Relaxed crystal structures

In3OTe (Pm-3m), relaxed in r2SCAN+rVV10:
{"group": "Pm-3m", "cell": {"a": 4.91}, "sites": [["Te", "1a", 0, 0, 0], ["O", "1b", 0.5, 0.5, 0.5], ["In", "3c", 0, 0.5, 0.5]]}

In9Sn7OTe15 (R3m), relaxed in r2SCAN+rVV10:
{"group": "R3m", "cell": {"a": 17.485, "c": 10.91}, "sites": [["O", "3a", 0, 0, 0.0829], ["In", "9b", 0.0681, -0.0681, 0.1437], ["In", "9b", -0.0883, 0.0883, 0.8181], ["Sn", "3a", 0, 0, 0.5], ["In", "9b", -0.1671, 0.1671, 0.1673], ["Sn", "18c", 0.747, 0.7488, 0.497], ["Te", "9b", 0.1648, -0.1648, 0.3276], ["Te", "9b", -0.0837, 0.0837, 0.3316], ["Te", "9b", 0.0838, -0.0838, 0.6672], ["Te", "18c", 0.7551, 0.0002, 0.001]]}

CaInTe2 (P4/mmm), relaxed in r2SCAN+rVV10:
{"group": "P4/mmm", "cell": {"a": 4.416, "c": 6.378}, "sites": [["In", "1a", 0, 0, 0], ["Ca", "1d", 0.5, 0.5, 0.5], ["Te", "1c", 0.5, 0.5, 0], ["Te", "1b", 0, 0, 0.5]]}

Zn3In3As4Te2 (P-4m2), relaxed in r2SCAN+rVV10:
{"group": "P-4m2", "cell": {"a": 4.235, "c": 18.014}, "sites": [["Zn", "1a", 0, 0, 0], ["Te", "2g", 0, 0.5, 0.0852], ["Zn", "2f", 0.5, 0.5, 0.1744], ["As", "2g", 0, 0.5, 0.7584], ["In", "2e", 0, 0, 0.3268], ["As", "2g", 0, 0.5, 0.4141], ["In", "1c", 0.5, 0.5, 0.5]]}

In9Sn7PTe15 (R-3m), relaxed in r2SCAN+rVV10:
{"group": "R-3m", "cell": {"a": 17.544, "c": 10.776}, "sites": [["In", "9d", 0.5, 0, 0.5], ["In", "18h", 0.0762, 0.9238, 0.1522], ["Sn", "3b", 0, 0, 0.5], ["Sn", "18g", 0.25, 0, 0.5], ["P", "3a", 0, 0, 0], ["Te", "9e", 0.5, 0, 0], ["Te", "18f", 0.2486, 0, 0], ["Te", "18h", 0.0831, 0.9169, 0.6705]]}

Cu4In4PTe7 (F-43m), relaxed in r2SCAN:
{"group": "F-43m", "cell": {"a": 12.291}, "sites": [["P", "4a", 0, 0, 0], ["Te", "4b", 0.5, 0.5, 0.5], ["Te", "24g", 0.9823, 0.25, 0.25], ["In", "16e", 0.1215, 0.1215, 0.1215], ["Cu", "16e", 0.6192, 0.6192, 0.6192]]}

Mg2In12Sn10PTe23 (Imm2), relaxed in r2SCAN+rVV10:
{"group": "Imm2", "cell": {"a": 8.74, "b": 12.369, "c": 26.498}, "sites": [["P", "2a", 0, 0, 0.0023], ["Te", "2a", 0, 0, 0.1601], ["Te", "2a", 0, 0, 0.3334], ["Te", "2a", 0, 0, 0.4998], ["Te", "2a", 0, 0, 0.6652], ["Te", "2a", 0, 0, 0.8351], ["Te", "2b", 0, 0.5, 0.5044], ["Te", "2b", 0, 0.5, 0.6599], ["Te", "2b", 0, 0.5, 0.8333], ["Te", "2b", 0, 0.5, -0.0009], ["Te", "2b", 0, 0.5, 0.1646], ["Te", "2b", 0, 0.5, 0.3376], ["Mg", "4c", 0.2242, 0, 0.0739], ["Sn", "4c", 0.2552, 0, 0.2466], ["In", "4c", 0.2508, 0, 0.4183], ["In", "4c", 0.2521, 0, 0.5818], ["Sn", "4c", 0.2551, 0, 0.7526], ["In", "4c", 0.2267, 0, 0.9267], ["In", "4d", 0, 0.2294, 0], ["Sn", "4d", 0, 0.2493, 0.1651], ["In", "4d", 0, 0.2506, 0.3345], ["Sn", "4d", 0, 0.2513, 0.5001], ["In", "4d", 0, 0.2508, 0.665], ["Sn", "4d", 0, 0.2498, 0.8331], ["Te", "8e", 0.2488, 0.239, 0.0818], ["Te", "8e", 0.2494, 0.25, 0.2489], ["Te", "8e", 0.2523, 0.2507, 0.4172]]}

Mg2In12Sn10PTe23 (Imm2), relaxed in r2SCAN:
{"group": "Imm2", "cell": {"a": 8.845, "b": 12.443, "c": 26.572}, "sites": [["P", "2a", 0, 0, -0.0012], ["Te", "2a", 0, 0, 0.1574], ["Te", "2a", 0, 0, 0.3349], ["Te", "2a", 0, 0, 0.4999], ["Te", "2a", 0, 0, 0.6648], ["Te", "2a", 0, 0, 0.8339], ["Te", "2b", 0, 0.5, 0.5075], ["Te", "2b", 0, 0.5, 0.6649], ["Te", "2b", 0, 0.5, 0.8331], ["Te", "2b", 0, 0.5, -0.0005], ["Te", "2b", 0, 0.5, 0.1642], ["Te", "2b", 0, 0.5, 0.3315], ["Mg", "4c", 0.2202, 0, 0.0724], ["Sn", "4c", 0.2551, 0, 0.247], ["In", "4c", 0.2499, 0, 0.418], ["In", "4c", 0.2526, 0, 0.5818], ["In", "4c", 0.2535, 0, 0.7503], ["Sn", "4c", 0.2268, 0, 0.9251], ["Sn", "4d", 0, 0.2318, 0], ["Sn", "4d", 0, 0.249, 0.1638], ["In", "4d", 0, 0.252, 0.3323], ["In", "4d", 0, 0.2514, 0.4999], ["In", "4d", 0, 0.2515, 0.6662], ["Sn", "4d", 0, 0.2498, 0.8332], ["Te", "8e", 0.252, 0.2372, 0.0827], ["Te", "8e", 0.2501, 0.2517, 0.2491], ["Te", "8e", 0.247, 0.2484, 0.4164]]}

Y2In12Sn10PTe23 (Imm2), relaxed in r2SCAN+rVV10:
{"group": "Imm2", "cell": {"a": 8.815, "b": 12.502, "c": 26.596}, "sites": [["P", "2a", 0, 0, 0.0019], ["Te", "2a", 0, 0, 0.161], ["Te", "2a", 0, 0, 0.3324], ["Te", "2a", 0, 0, 0.5016], ["Te", "2a", 0, 0, 0.6662], ["Te", "2a", 0, 0, 0.8324], ["Te", "2b", 0, 0.5, 0.5005], ["Te", "2b", 0, 0.5, 0.6588], ["Te", "2b", 0, 0.5, 0.8338], ["Te", "2b", 0, 0.5, 0.0012], ["Te", "2b", 0, 0.5, 0.1647], ["Te", "2b", 0, 0.5, 0.3342], ["Y", "4c", 0.2353, 0, 0.0759], ["Sn", "4c", 0.2523, 0, 0.2532], ["In", "4c", 0.251, 0, 0.4208], ["In", "4c", 0.2504, 0, 0.5832], ["In", "4c", 0.2546, 0, 0.7498], ["Sn", "4c", 0.2292, 0, 0.9199], ["Sn", "4d", 0, 0.2334, 0.0004], ["Sn", "4d", 0, 0.2509, 0.1656], ["In", "4d", 0, 0.253, 0.3333], ["In", "4d", 0, 0.2474, 0.4985], ["In", "4d", 0, 0.2503, 0.6684], ["Sn", "4d", 0, 0.2495, 0.8338], ["Te", "8e", 0.2525, 0.2446, 0.0826], ["Te", "8e", 0.2485, 0.2503, 0.2495], ["Te", "8e", 0.249, 0.2495, 0.4154]]}
